Relaxed surfaces of Ag2SnTe3 (Cc)

Miller indices refer to the conventional cell with roughly a = 7.9 Å, b = 13.6 Å, c = 7.8 Å, beta = 109.2°. A slab's termination, or an adsorbate's site, needn't be the most stable one. Unless it was free, the lattice is the bulk crystal's, which may come from another functional.

A (010) slab with Te4 beyond the crystal's formula (Ag8Sn4Te16), relaxed in r2SCAN:
28
Lattice="7.8443 0 0 -2.5154 7.4677 0 0 0 30.4862" pbc="T T F"
Te -0.955 6.566 7.475
Te 3.726 0.635 7.955
Te -0.38 2.872 8.996
Sn 0 0.195 9.586
Te 2.693 6.451 9.714
Ag 1.941 3.526 10.187
Ag -0.916 3.946 11.462
Te 4.057 3.089 11.827
Te -1.245 6.703 11.843
Ag 3.856 0.305 11.886
Te -0.095 3.094 13.998
Ag 0.094 0.324 14.101
Sn 2.572 3.784 14.057
Te 2.75 6.667 14.129
Sn 3.83 0.05 16.429
Te 4.008 2.933 16.357
Ag -1.164 4.058 16.386
Te -1.352 6.828 16.488
Te 0.013 2.969 18.643
Ag 2.598 4.039 18.6
Te 2.799 6.823 18.659
Ag 0.342 0.213 19.024
Ag 0.683 7.26 20.299
Te 3.95 2.717 20.773
Sn -1.257 3.929 20.901
Te -1.638 6.606 21.49
Te 2.469 4.369 22.531
Te 0.302 2.832 23.011

A (010) slab with SnTe5 beyond the crystal's formula (Ag14Sn8Te26), relaxed in r2SCAN:
48
Lattice="7.8443 0 0 2.8135 14.9353 0 0 0 28.2183" pbc="T T F"
Te 7.126 13.733 7.148
Te 7.77 2.321 7.652
Te 6.459 11.138 7.749
Ag 9.403 14.829 8.255
Te 9.335 10.426 9.04
Te 3.6 2.921 9.326
Ag 3.918 0.206 9.54
Te 6.634 6.376 9.531
Sn 6.295 3.469 9.601
Sn 4.209 11.171 9.597
Te 3.987 14.028 9.69
Ag 8.986 7.952 10.078
Ag 8.271 11.103 11.509
Ag 2.536 3.572 11.768
Te 2.597 6.423 11.813
Sn 5.242 7.236 11.811
Te 7.775 13.88 11.795
Te 5.563 10.091 11.905
Te 7.678 2.686 12.014
Sn 10.388 14.767 11.997
Te 9.279 10.137 13.947
Ag 4.018 11.115 13.997
Te 3.776 2.72 14.122
Te 6.566 6.391 14.098
Ag 9.163 7.374 14.084
Ag 6.494 14.886 14.052
Te 3.923 13.88 14.23
Ag 6.371 3.631 14.321
Ag 5.126 7.543 16.139
Sn 7.932 11.023 16.208
Te 7.93 13.894 16.258
Sn 2.495 3.556 16.429
Te 5.255 10.303 16.367
Te 7.738 2.608 16.492
Te 2.551 6.425 16.457
Ag 2.788 14.695 16.647
Ag 6.102 4.009 18.14
Te 6.634 6.673 18.393
Te 9.47 10.156 18.447
Ag 4.232 11.461 18.676
Sn 6.539 14.672 18.687
Te 3.787 2.676 18.771
Sn 1.69 7.3 19.11
Te 3.821 14.125 19.125
Ag 7.529 11.365 20.071
Te 5.041 7.476 20.502
Te 8.34 13.912 20.579
Te 5.247 10.168 20.916

A (010) slab with Sn2Te2 beyond the crystal's formula (Ag8Sn6Te14), relaxed in r2SCAN:
28
Lattice="7.8443 0 0 -2.5154 7.4677 0 0 0 30.4982" pbc="T T F"
Te -1.054 6.164 7.734
Sn 5.579 3.789 8.701
Te 2.607 6.776 9.222
Te 0.361 2.754 9.358
Sn 5.278 7.434 9.673
Ag 2.889 4.256 10.139
Ag -1.22 3.67 11.499
Ag 1.295 7.136 11.619
Te 4.002 2.552 11.962
Te -1.36 6.418 11.958
Te -0.096 2.857 13.957
Te 2.703 6.441 14.036
Sn 2.571 3.564 14.12
Ag 0.022 0.097 14.215
Ag -1.236 3.831 16.284
Sn 1.313 7.298 16.378
Te 3.961 2.707 16.463
Te -1.354 6.591 16.542
Te -0.103 2.684 18.54
Te 2.745 6.286 18.536
Ag 2.553 3.403 18.879
Ag -2.478 7.403 18.999
Ag 4.147 0.522 20.359
Sn 6.536 3.7 20.826
Te -0.897 6.487 21.141
Te 3.864 3.042 21.277
Sn 6.836 0.055 21.798
Te 0.204 2.431 22.764

A (010) slab with SnTe beyond the crystal's formula (Ag6Sn4Te10), relaxed in r2SCAN:
20
Lattice="7.8443 0 0 -2.5154 7.4677 0 0 0 23.6783" pbc="T T F"
Sn 2.724 3.556 7.046
Te -0.034 3.027 7.066
Te 2.719 6.486 7.344
Ag 7.539 0.498 7.936
Ag 6.589 3.56 9.472
Te 3.905 2.703 9.62
Te -1.281 6.388 9.557
Sn 1.338 7.309 9.617
Te 0.034 2.716 11.781
Ag 5.28 7.429 11.778
Ag 2.615 3.695 11.901
Te 2.698 6.45 11.897
Te 3.898 2.654 14.122
Sn 6.518 3.575 14.061
Te -1.275 6.437 14.058
Ag 1.41 7.294 14.206
Ag 2.359 4.231 15.742
Te 0.055 2.752 16.334
Te 2.631 6.761 16.613
Sn -2.456 7.29 16.632

A (010) slab with Sn3Te11 beyond the crystal's formula (Ag14Sn10Te32), relaxed in r2SCAN:
56
Lattice="7.8443 0 0 2.8135 14.9353 0 0 0 30.4982" pbc="T T F"
Te 6.637 6.175 7.41
Te 2.104 8.88 7.417
Te 3.751 13.487 7.414
Te 5.788 3.662 7.919
Sn 2.916 11.228 8.927
Te 2.586 6.976 9.31
Te 7.675 14.238 9.286
Te 5.7 10.257 9.374
Sn 10.359 14.873 9.494
Te 7.902 2.763 9.558
Sn 5.383 7.473 9.591
Ag 8.121 11.737 10.181
Ag 4.166 11.259 11.561
Ag 3.708 0.033 11.708
Te 3.622 2.831 11.663
Ag 8.986 7.48 11.7
Ag 6.323 3.462 11.795
Te 6.474 6.323 11.841
Te 3.866 14.017 11.779
Te 9.277 10.217 12.129
Te 2.583 6.439 13.934
Ag 7.671 0.082 14.03
Sn 2.436 3.535 14.025
Ag 5.262 7.515 14.025
Te 5.064 10.285 14.024
Te 7.822 13.96 14.08
Te 7.61 2.845 14.178
Sn 7.696 11.094 14.232
Sn 9.004 7.362 16.241
Te 3.809 13.979 16.319
Te 3.876 2.701 16.37
Te 6.35 6.607 16.434
Ag 3.879 11.2 16.371
Ag 6.573 3.857 16.549
Sn 6.455 14.757 16.462
Te 9.054 10.235 16.577
Te 2.713 6.48 18.36
Ag 2.466 3.715 18.622
Te 7.777 2.583 18.667
Te 5.108 10.27 18.672
Ag 10.372 14.667 18.676
Te 7.655 14.101 18.837
Ag 5.448 7.515 18.918
Ag 7.701 11.312 18.926
Ag 1.54 7.987 20.314
Sn 6.679 3.708 20.917
Te 4.105 13.955 20.919
Sn 3.76 11.131 20.966
Te 3.875 3.225 21.069
Te 6.981 6.498 21.109
Te 8.935 10.473 21.262
Sn 4.21 7.488 21.529
Te 9.826 14.829 22.558
Te 3.321 5.112 22.96
Te 5.056 9.758 23.02
Te 7.863 2.393 23.127

A (010) slab with SnTe3 beyond the crystal's formula (Ag14Sn8Te24), relaxed in r2SCAN:
46
Lattice="7.8443 0 0 2.8135 14.9353 0 0 0 28.2183" pbc="T T F"
Te 7.995 2.457 7.639
Te 8.266 12.765 7.837
Ag 9.942 14.885 8.262
Sn 4.301 11.201 9.084
Te 3.823 2.666 9.39
Te 6.479 6.446 9.368
Ag 7.235 14.876 9.416
Sn 6.439 3.513 9.582
Te 9.271 10.766 9.567
Te 4.359 14.02 9.814
Ag 8.748 8.015 9.897
Ag 2.654 3.756 11.632
Te 2.545 6.611 11.613
Sn 5.205 7.414 11.7
Te 5.361 10.278 11.673
Te 7.813 2.842 12.018
Ag 8.004 11.332 12.003
Te 7.942 14.112 12.017
Sn 10.6 14.91 11.995
Ag 4.045 11.372 13.894
Te 6.541 6.514 13.957
Ag 9.175 7.412 13.991
Te 3.762 2.951 14.111
Te 9.377 10.202 14.073
Ag 3.782 0.207 14.211
Ag 6.413 3.725 14.311
Te 4.038 14.099 14.301
Ag 5.225 7.618 16.095
Te 5.341 10.405 16.164
Sn 8.006 11.131 16.287
Te 8.046 14.024 16.319
Te 2.586 6.564 16.398
Sn 2.496 3.714 16.456
Te 7.682 2.892 16.627
Ag 0.043 0.055 16.686
Ag 6.033 4.327 18.314
Te 6.567 7.059 18.523
Te 9.53 10.276 18.52
Ag 4.53 11.135 18.749
Sn 6.609 14.696 18.712
Te 3.791 2.717 18.781
Te 3.991 13.867 18.919
Sn 1.61 7.402 19.042
Ag 7.207 11.143 19.994
Te 5.543 8.99 20.307
Te 8.127 13.621 20.676

A (010) slab with Ag6Te4 beyond the crystal's formula (Ag22Sn8Te28), relaxed in r2SCAN:
58
Lattice="7.8443 0 0 2.8135 14.9353 0 0 0 32.6259" pbc="T T F"
Te 8.641 14.054 8.631
Te 2.223 6.568 8.802
Ag 2.932 12.422 9.018
Te 5.114 10.789 9.418
Te 8.095 2.828 9.588
Ag 7.651 11.904 10.02
Ag 7.842 0.14 10.212
Ag 2.596 4.287 10.151
Ag 4.458 6.504 10.225
Ag 7.832 14.657 11.179
Ag 1.83 7.31 11.379
Te 4.001 2.487 11.637
Te 9.109 10.133 11.637
Sn 6.583 3.474 11.774
Te 6.662 6.36 11.763
Sn 3.854 11.068 11.825
Te 4.397 13.866 12.135
Ag 2.798 3.657 13.85
Te 2.52 6.435 13.933
Ag 7.999 11.224 13.918
Te 7.944 14.006 13.887
Sn 5.168 7.204 14.054
Te 5.343 10.077 14.067
Te 7.945 2.681 14.166
Sn 10.59 14.746 14.246
Te 9.203 10.114 16.15
Ag 6.631 14.819 16.246
Te 3.862 2.667 16.262
Te 6.502 6.407 16.329
Ag 9.124 7.335 16.277
Ag 3.959 11.061 16.34
Ag 6.462 3.623 16.378
Te 4.055 13.84 16.492
Sn 7.917 11.014 18.408
Sn 2.515 3.471 18.531
Te 2.658 6.346 18.535
Te 8.115 13.881 18.468
Ag 5.321 7.502 18.581
Te 7.713 2.698 18.695
Te 5.266 10.282 18.728
Ag 2.959 14.858 18.865
Te 9.568 10.122 20.512
Te 4.007 2.633 20.83
Sn 9.017 7.322 20.784
Te 6.414 6.414 20.88
Sn 6.74 14.681 20.856
Te 4.167 13.686 21.067
Ag 7.008 3.617 21.233
Ag 5.158 10.895 21.445
Ag 1.804 2.813 22.37
Ag 7.974 11.337 22.438
Ag 7.79 0.59 22.502
Ag 4.979 8.129 22.574
Te 8.268 14.033 23.03
Te 2.43 7.011 23.189
Ag 8.109 8.659 23.602
Te 7.423 2.894 23.809
Te 5.959 10.267 23.99

A (010) slab with Ag6Te4 beyond the crystal's formula (Ag22Sn8Te28, net moment 1.6 μB), relaxed in r2SCAN:
58
Lattice="7.8443 0 0 2.8135 14.9353 0 0 0 32.6259" pbc="T T F"
Te 8.668 14.07 8.613
Te 2.162 6.496 8.822
Ag 2.951 12.431 9.001
Te 5.124 10.793 9.413
Te 8.073 2.844 9.59
Ag 7.659 11.914 9.983
Ag 7.861 0.141 10.212
Ag 2.591 4.235 10.186
Ag 4.412 6.465 10.244
Ag 7.859 14.639 11.17
Ag 1.807 7.348 11.377
Te 9.116 10.156 11.622
Te 4.016 2.465 11.673
Sn 6.581 3.486 11.793
Te 6.639 6.372 11.762
Sn 3.866 11.079 11.818
Te 4.411 13.878 12.141
Ag 2.792 3.674 13.855
Te 2.515 6.45 13.927
Ag 8.003 11.21 13.92
Te 7.953 13.996 13.881
Sn 5.161 7.223 14.061
Te 5.343 10.093 14.07
Te 7.947 2.687 14.173
Sn 10.593 14.746 14.246
Te 9.216 10.117 16.153
Ag 6.638 14.822 16.231
Te 3.852 2.673 16.265
Te 6.503 6.404 16.319
Ag 9.122 7.338 16.276
Ag 6.453 3.619 16.382
Ag 3.969 11.074 16.353
Te 4.058 13.854 16.495
Sn 7.925 11.018 18.405
Sn 2.506 3.483 18.528
Te 2.661 6.356 18.533
Te 8.119 13.89 18.461
Ag 5.328 7.494 18.574
Te 7.706 2.709 18.703
Te 5.28 10.276 18.731
Ag 2.954 14.87 18.868
Te 9.584 10.135 20.505
Te 3.984 2.64 20.834
Sn 9.031 7.336 20.787
Sn 6.74 14.688 20.84
Te 6.423 6.436 20.887
Te 4.181 13.661 21.039
Ag 6.986 3.652 21.236
Ag 5.189 10.872 21.453
Ag 1.759 2.776 22.356
Ag 7.992 11.333 22.438
Ag 7.784 0.541 22.469
Ag 4.987 8.132 22.605
Te 8.249 14.042 23.029
Te 2.441 7.009 23.189
Ag 8.128 8.659 23.618
Te 7.364 2.827 23.792
Te 5.987 10.274 24.007

A (010) slab with Ag2 beyond the crystal's formula (Ag18Sn8Te24), relaxed in r2SCAN:
50
Lattice="7.8443 0 0 2.8135 14.9353 0 0 0 28.3074" pbc="T T F"
Te 6.05 6.48 6.873
Te 8.948 10.24 7.187
Ag 8.323 7.536 7.9
Ag 3.524 10.36 8.203
Ag 6.763 4.863 8.856
Sn 3.036 3.597 9.061
Te 8.165 2.655 9.379
Te 2.691 6.568 9.4
Ag 5.593 7.343 9.424
Te 7.929 14.007 9.533
Sn 7.965 11.148 9.568
Te 5.441 10.089 9.978
Ag 7.526 0.14 10.241
Ag 6.847 3.729 11.585
Te 4.084 2.799 11.743
Sn 9.154 7.32 11.714
Te 6.509 6.489 11.929
Te 9.315 10.219 11.892
Sn 6.734 14.915 11.962
Ag 4.112 11.218 12.145
Te 4.126 13.979 12.09
Ag 2.623 3.714 13.941
Te 2.682 6.486 13.951
Te 7.861 2.803 14.069
Ag 7.979 11.301 14.117
Ag 5.242 7.498 14.21
Te 8.087 14.043 14.225
Ag 0.041 0.044 14.367
Te 5.422 10.242 14.371
Ag 1.436 7.488 16.191
Te 3.846 2.771 16.271
Sn 6.513 3.561 16.372
Te 6.649 6.466 16.408
Te 9.28 10.242 16.352
Sn 4.04 11.174 16.564
Te 4.251 14.002 16.594
Ag 4.203 0.037 16.68
Ag 7.612 11.265 18.219
Te 2.772 6.331 18.334
Te 7.886 2.814 18.706
Ag 2.967 3.577 18.794
Sn 5.31 7.347 18.771
Te 8.316 13.841 18.858
Te 5.226 10.207 18.976
Sn 3.169 14.823 19.236
Ag 4.136 1.116 19.427
Ag 8.711 6.554 20.127
Ag 5.702 3.701 20.273
Te 6.291 6.394 21.132
Te 3.389 2.766 21.363

A (010) slab with Ag2 beyond the crystal's formula (Ag18Sn8Te24, net moment 1.4 μB), relaxed in r2SCAN:
50
Lattice="7.8443 0 0 2.8135 14.9353 0 0 0 28.3074" pbc="T T F"
Te 6.081 6.48 6.883
Te 8.942 10.247 7.176
Ag 8.349 7.549 7.904
Ag 3.517 10.38 8.189
Ag 6.79 4.91 8.918
Sn 3.032 3.584 9.064
Te 8.154 2.662 9.368
Te 2.695 6.556 9.411
Ag 5.593 7.362 9.429
Te 7.919 13.997 9.523
Sn 7.96 11.143 9.565
Te 5.427 10.098 9.967
Ag 7.515 0.144 10.23
Ag 6.852 3.705 11.607
Te 4.079 2.791 11.746
Sn 9.153 7.306 11.722
Te 6.51 6.474 11.927
Te 9.307 10.207 11.887
Sn 6.722 14.907 11.952
Ag 4.101 11.213 12.147
Te 4.113 13.975 12.075
Ag 2.62 3.696 13.951
Te 2.68 6.47 13.957
Te 7.86 2.785 14.087
Ag 7.964 11.288 14.108
Ag 5.237 7.486 14.209
Te 8.08 14.028 14.205
Ag 0.036 0.024 14.364
Te 5.41 10.23 14.368
Ag 1.429 7.487 16.188
Te 3.854 2.759 16.284
Te 9.268 10.242 16.348
Sn 6.516 3.553 16.385
Te 6.646 6.46 16.411
Sn 4.028 11.172 16.558
Te 4.247 13.997 16.592
Ag 4.207 0.012 16.659
Ag 7.608 11.28 18.214
Te 2.767 6.349 18.346
Te 7.897 2.805 18.713
Ag 2.971 3.608 18.797
Sn 5.311 7.352 18.772
Te 8.308 13.852 18.873
Te 5.223 10.209 18.968
Sn 3.17 14.81 19.238
Ag 4.166 1.17 19.363
Ag 8.713 6.587 20.14
Ag 5.734 3.725 20.28
Te 6.292 6.413 21.14
Te 3.427 2.769 21.359

A (010) slab with Ag4Te2 beyond the crystal's formula (Ag20Sn8Te26), relaxed in r2SCAN:
54
Lattice="7.8443 0 0 2.8135 14.9353 0 0 0 28.3074" pbc="T T F"
Te 7.024 7.712 6.81
Te 2.959 13.331 6.863
Te 8.982 10.24 7.316
Ag 7.607 5.338 8.11
Ag 1.504 7.583 8.145
Ag 3.659 11.178 8.263
Ag 5.275 13.536 8.278
Ag 0.114 0.092 9.041
Sn 2.902 3.411 9.105
Te 7.93 2.924 9.301
Ag 6.021 7.389 9.359
Te 7.683 13.889 9.524
Sn 7.727 11.049 9.735
Te 3.179 6.328 9.782
Te 5.207 10.017 10.096
Te 3.73 14.286 11.722
Te 4.01 2.718 11.777
Ag 6.769 3.527 11.765
Te 6.719 6.371 11.834
Sn 1.494 7.244 11.894
Sn 6.43 14.867 11.932
Te 9.269 10.179 11.957
Ag 3.958 11.602 12.087
Te 8.024 2.675 14.079
Ag 5.357 7.348 14.064
Ag 7.677 11.056 14.121
Te 7.834 13.843 14.067
Ag 2.783 3.66 14.166
Te 2.719 6.464 14.212
Te 5.054 10.156 14.207
Ag 10.403 14.864 14.247
Sn 6.721 3.515 16.337
Ag 9.233 7.826 16.251
Te 4.105 2.658 16.429
Te 6.705 6.461 16.397
Sn 3.735 11.108 16.427
Te 4.018 13.91 16.464
Ag 6.778 14.741 16.475
Te 8.882 10.506 16.598
Te 2.603 6.293 18.295
Te 0.545 2.578 18.457
Sn 5.132 7.32 18.607
Te 5.034 10.17 18.822
Ag 3.421 3.652 18.917
Te 7.992 14.125 18.916
Sn 2.967 14.603 19.144
Ag 8.099 11.318 19.282
Ag 4.98 1.594 20.146
Ag 6.739 3.827 20.12
Ag 8.887 7.46 20.118
Ag 2.626 9.845 20.066
Te 6.366 6.461 21.019
Te 4.43 3.954 21.485
Te 8.153 9.634 21.464

A (010) slab with Sn5Te9 beyond the crystal's formula (Ag14Sn12Te30), relaxed in r2SCAN:
56
Lattice="7.8443 0 0 2.8135 14.9353 0 0 0 30.4982" pbc="T T F"
Sn 4.342 10.851 7.192
Te 4.022 13.672 7.445
Te 6.468 6.038 7.762
Te 9.595 9.652 8.003
Sn 5.445 3.494 8.721
Te 2.39 7.248 9.242
Te 8.066 2.589 9.357
Te 7.85 14.057 9.448
Sn 10.519 14.705 9.631
Sn 5.222 7.53 9.706
Te 5.657 10.286 9.728
Ag 8.384 11.413 9.797
Ag 6.55 3.6 11.502
Te 3.807 2.899 11.616
Ag 3.843 0.104 11.74
Ag 8.945 7.509 11.718
Ag 4.087 11.29 11.78
Te 6.414 6.426 11.96
Te 4.055 14.028 11.956
Te 9.364 10.253 12.128
Te 7.735 2.901 13.948
Te 2.629 6.586 13.946
Sn 2.561 3.672 13.969
Ag 7.847 0.128 14.199
Ag 5.291 7.624 14.171
Te 5.251 10.386 14.173
Sn 7.884 11.187 14.246
Te 7.98 14.056 14.151
Te 3.955 2.796 16.348
Ag 6.654 3.872 16.292
Sn 9.116 7.485 16.289
Te 6.491 6.629 16.455
Ag 4.061 11.339 16.478
Sn 6.632 14.857 16.541
Te 9.246 10.336 16.608
Te 3.948 14.115 16.57
Te 2.787 6.467 18.348
Te 7.724 2.618 18.514
Ag 2.41 3.714 18.506
Te 5.347 10.325 18.715
Ag 5.411 7.564 18.825
Ag 7.96 11.297 19.039
Te 7.837 14.106 18.959
Ag 10.594 14.741 19.039
Ag 1.868 7.615 20.75
Sn 6.601 3.675 20.798
Te 7.104 6.44 20.924
Te 3.755 3.354 20.985
Sn 3.985 11.152 21.002
Te 4.303 13.918 21.247
Te 9.223 10.275 21.278
Sn 4.599 7.692 21.522
Sn 9.455 14.661 21.814
Te 3.091 5.447 22.63
Te 7.718 2.218 22.828
Te 5.341 9.878 23.099

A (010) slab with Sn5Te9 beyond the crystal's formula (Ag14Sn12Te30), relaxed in r2SCAN:
56
Lattice="7.8443 0 0 2.8135 14.9353 0 0 0 30.4982" pbc="T T F"
Sn 4.321 10.828 7.23
Te 4.013 13.648 7.44
Te 6.449 6.042 7.77
Te 9.573 9.633 8.021
Sn 5.432 3.488 8.715
Te 8.058 2.578 9.332
Te 2.373 7.23 9.254
Te 7.84 14.041 9.429
Sn 10.507 14.698 9.622
Sn 5.207 7.515 9.731
Te 5.633 10.276 9.761
Ag 8.369 11.405 9.806
Ag 6.544 3.571 11.486
Te 3.795 2.888 11.594
Ag 3.833 0.093 11.722
Ag 8.922 7.49 11.73
Ag 4.059 11.282 11.816
Te 4.046 14.021 11.943
Te 6.399 6.398 11.975
Te 9.335 10.238 12.131
Te 7.738 2.894 13.934
Te 2.64 6.563 13.922
Sn 2.566 3.657 13.958
Te 7.977 14.061 14.123
Ag 7.852 0.122 14.201
Ag 5.304 7.613 14.196
Te 5.226 10.372 14.194
Sn 7.855 11.196 14.24
Te 3.965 2.815 16.343
Ag 6.666 3.865 16.287
Sn 9.106 7.468 16.251
Te 6.488 6.621 16.492
Ag 4.022 11.344 16.488
Sn 6.648 14.875 16.521
Te 9.209 10.334 16.592
Te 3.968 14.123 16.56
Te 2.833 6.518 18.327
Te 7.804 2.666 18.503
Ag 2.485 3.772 18.574
Te 5.279 10.299 18.718
Ag 5.55 7.546 18.941
Te 7.894 14.131 18.897
Ag 7.87 11.325 18.99
Ag 2.809 14.791 19.035
Ag 1.695 7.993 20.312
Sn 6.715 3.753 20.791
Te 3.898 3.281 20.987
Sn 3.93 11.131 21.01
Te 7.096 6.513 21.094
Te 4.346 13.894 21.242
Te 9.102 10.457 21.308
Sn 4.341 7.494 21.537
Sn 9.538 14.77 21.81
Te 7.9 2.287 22.781
Te 3.373 5.147 22.905
Te 5.181 9.715 23.065

A (010) slab with Sn3Te7 beyond the crystal's formula (Ag6Sn6Te16), relaxed in r2SCAN:
28
Lattice="7.8443 0 0 -2.5154 7.4677 0 0 0 30.4982" pbc="T T F"
Te -1.739 5.748 7.535
Te 4.555 1.123 7.554
Sn 5.555 3.385 8.976
Te 0.399 2.597 9.444
Te 2.484 6.869 9.62
Sn 5.299 7.317 9.699
Te 3.892 3.442 11.443
Ag -1.091 3.738 11.697
Ag 3.78 0.701 11.829
Te -1.088 6.575 11.919
Ag -0.021 0.174 14.032
Sn 2.532 3.957 13.987
Te -0.08 2.948 14.131
Te 2.569 6.89 14.064
Te 3.827 3.156 16.435
Te -1.337 6.682 16.368
Sn 3.789 0.223 16.511
Ag -1.279 3.908 16.467
Te 0.169 2.841 18.579
Ag 2.522 4.434 18.67
Ag 0.166 0.004 18.801
Te 2.634 7.176 19.055
Sn 6.557 3.583 20.8
Te 3.742 3.135 20.878
Te -0.858 6.331 21.054
Sn 4.298 7.119 21.523
Te 3.298 4.857 22.944
Te -0.481 2.014 22.963
